Relaxed crystal structures

LaNBr (C2/m), relaxed in r2SCAN+D4:
{"group": "C2/m", "cell": {"a": 7.563, "b": 3.868, "c": 9.849, "beta": 93.53}, "sites": [["La", "4i", 0.6462, 0, 0.1374], ["N", "4i", 0.9169, 0, 0.0281], ["Br", "4i", 0.3343, 0, 0.3374]]}

ThNAt (P4/nmm), relaxed in r2SCAN+D4:
{"group": "P4/nmm", "origin": 2, "cell": {"a": 4.137, "c": 9.754}, "sites": [["Th", "2c", 0.25, 0.25, 0.1152], ["N", "2a", 0.75, 0.25, 0], ["At", "2c", 0.25, 0.25, 0.669]]}

HfNF (R-3m), relaxed in r2SCAN+D4:
{"group": "R-3m", "cell": {"a": 3.617, "c": 18.189}, "sites": [["Hf", "6c", 0, 0, 0.2363], ["N", "6c", 0, 0, 0.1191], ["F", "6c", 0, 0, 0.3661]]}

HfNF (R-3m), relaxed in r2SCAN+D4:
{"group": "R-3m", "cell": {"a": 3.515, "c": 21.861}, "sites": [["Hf", "6c", 0, 0, 0.1075], ["N", "6c", 0, 0, 0.2051], ["F", "6c", 0, 0, 0.3835]]}

SiNI (Pca21), relaxed in r2SCAN+D4:
{"group": "Pca2_1", "cell": {"a": 5.647, "b": 9.115, "c": 4.943}, "sites": [["Si", "4a", 0.3992, 0.0691, 0.2815], ["N", "4a", 0.3703, 0.0275, 0.624], ["I", "4a", 0.4977, 0.3266, 0.2216]]}
